Relaxed crystal structures

CdO2 (Pa-3), relaxed in r2SCAN+rVV10:
{"group": "Pa-3", "cell": {"a": 5.292}, "sites": [["Cd", "4a", 0, 0, 0], ["O", "8c", 0.419, 0.419, 0.419]]}

BaCdO2 (P3121), relaxed in r2SCAN+rVV10:
{"group": "P3_121", "cell": {"a": 6.124, "c": 7.136}, "sites": [["Cd", "3a", 0.3856, 0, "1/3"], ["Ba", "3b", 0.3495, 0, "5/6"], ["O", "6c", 0.4107, 0.3355, 0.2264]]}

PbCd2O4 (Pbam), relaxed in r2SCAN+rVV10:
{"group": "Pbam", "cell": {"a": 5.676, "b": 9.886, "c": 3.304}, "sites": [["Pb", "2a", 0, 0, 0], ["Cd", "4h", 0.0648, 0.3226, 0.5], ["O", "4h", 0.2477, 0.0386, 0.5], ["O", "4g", 0.36, 0.2981, 0]]}

PbCdO2 (P3121), relaxed in r2SCAN+rVV10:
{"group": "P3_121", "cell": {"a": 5.931, "c": 6.822}, "sites": [["Cd", "3a", 0.3671, 0, "1/3"], ["Pb", "3b", 0.3262, 0, "5/6"], ["O", "6c", 0.4388, 0.3877, 0.2627]]}

CdTeO3 (R-3), relaxed in r2SCAN+rVV10:
{"group": "R-3", "cell": {"a": 5.469, "c": 18.877}, "sites": [["Cd", "6c", 0, 0, 0.3355], ["Te", "6c", 0, 0, 0.1116], ["O", "18f", 0.3104, 0.0042, 0.0679]]}

CdTeO3 (Pnma), relaxed in r2SCAN+rVV10:
{"group": "Pnma", "cell": {"a": 6.312, "b": 7.931, "c": 5.615}, "sites": [["Cd", "4b", 0, 0, 0.5], ["Te", "4c", -0.0057, 0.25, 0.9856], ["O", "4c", 0.0765, 0.25, 0.3084], ["O", "8d", 0.171, 0.0745, 0.8652]]}

CdPoO3 (R-3), relaxed in r2SCAN+rVV10:
{"group": "R-3", "cell": {"a": 5.706, "c": 16.001}, "sites": [["Cd", "6c", 0, 0, 0.3521], ["Po", "6c", 0, 0, 0.1355], ["O", "18f", 0.341, 0.0306, 0.0787]]}

CdPoO3 (Pnma), relaxed in r2SCAN+rVV10:
{"group": "Pnma", "cell": {"a": 6.268, "b": 7.841, "c": 5.73}, "sites": [["Cd", "4b", 0, 0, 0.5], ["Po", "4c", -0.0341, 0.25, 0.99], ["O", "4c", 0.0806, 0.25, 0.3187], ["O", "8d", 0.1671, 0.0675, 0.8533]]}

CdTeO3 (Aem2), relaxed in r2SCAN+rVV10:
{"group": "Aem2", "cell": {"a": 4.788, "b": 8.015, "c": 7.349}, "sites": [["Cd", "4a", 0, 0, 0], ["Te", "4c", 0.4931, 0.25, 0.2029], ["O", "4c", 0.2938, 0.25, 0.4478], ["O", "8d", 0.2489, 0.079, 0.7567]]}

PbCdO3 (R-3), relaxed in r2SCAN+rVV10:
{"group": "R-3", "cell": {"a": 5.668, "c": 14.908}, "sites": [["Cd", "6c", 0, 0, 0.3646], ["Pb", "6c", 0, 0, 0.1468], ["O", "18f", 0.3637, 0.0474, 0.086]]}

CdPoO3 (Pna21), relaxed in PBEsol:
{"group": "Pna2_1", "cell": {"a": 6.131, "b": 5.684, "c": 8.136}, "sites": [["Cd", "4a", -0.0082, 0.5009, 0], ["Po", "4a", 0.9498, 1.0007, 0.272], ["O", "4a", 0.0858, 0.3354, 0.2365], ["O", "4a", 0.1275, 0.8741, 0.0128], ["O", "4a", 0.2086, 0.8164, 0.3821]]}

CdPoO3 (R3c), relaxed in PBEsol:
{"group": "R3c", "cell": {"a": 5.856, "c": 14.798}, "sites": [["Po", "6a", 0, 0, 0], ["Cd", "6a", 0, 0, 0.2183], ["O", "18b", 0.3845, 0.0528, 0.9275]]}

CdPoO3 (R3c), relaxed in r2SCAN+rVV10:
{"group": "R3c", "cell": {"a": 5.898, "c": 14.562}, "sites": [["Po", "6a", 0, 0, 0], ["Cd", "6a", 0, 0, 0.2201], ["O", "18b", 0.392, 0.0554, 0.9263]]}

CdPoO3 (Cc), relaxed in r2SCAN+rVV10:
{"group": "Cc", "cell": {"a": 9.976, "b": 6.031, "c": 5.995, "beta": 124.94}, "sites": [["Po", "4a", 0.976, 0.26, 0.98], ["Cd", "4a", 0.1985, 0.2433, 0.6377], ["O", "4a", 0.0781, 0.4789, 0.753], ["O", "4a", 0.7339, 0.3965, 0.7879], ["O", "4a", 0.9386, 0.8805, 0.7576]]}

CdPoO3 (Cc), relaxed in PBEsol:
{"group": "Cc", "cell": {"a": 10.058, "b": 5.903, "c": 5.999, "beta": 124.57}, "sites": [["Po", "4a", 0.976, 0.2529, 0.98], ["Cd", "4a", 0.1949, 0.2473, 0.6346], ["O", "4a", 0.0704, 0.4706, 0.7581], ["O", "4a", 0.7192, 0.3908, 0.7712], ["O", "4a", 0.9322, 0.8899, 0.7607]]}

CdPoO3 (Pna21), relaxed in r2SCAN+rVV10:
{"group": "Pna2_1", "cell": {"a": 6.203, "b": 5.691, "c": 8.016}, "sites": [["Cd", "4a", 0.9937, 0.5026, 0], ["Po", "4a", 0.9498, 1.0008, 0.2717], ["O", "4a", 0.0807, 0.3295, 0.238], ["O", "4a", 0.1348, 0.8753, 0.0144], ["O", "4a", 0.1998, 0.8257, 0.3872]]}

CdPoO3 (P213), relaxed in r2SCAN+rVV10:
{"group": "P2_13", "cell": {"a": 6.719}, "sites": [["Cd", "4a", 0.0872, 0.0872, 0.0872], ["Po", "4a", 0.3737, 0.3737, 0.3737], ["O", "12b", 0.2522, 0.6191, 0.5144]]}
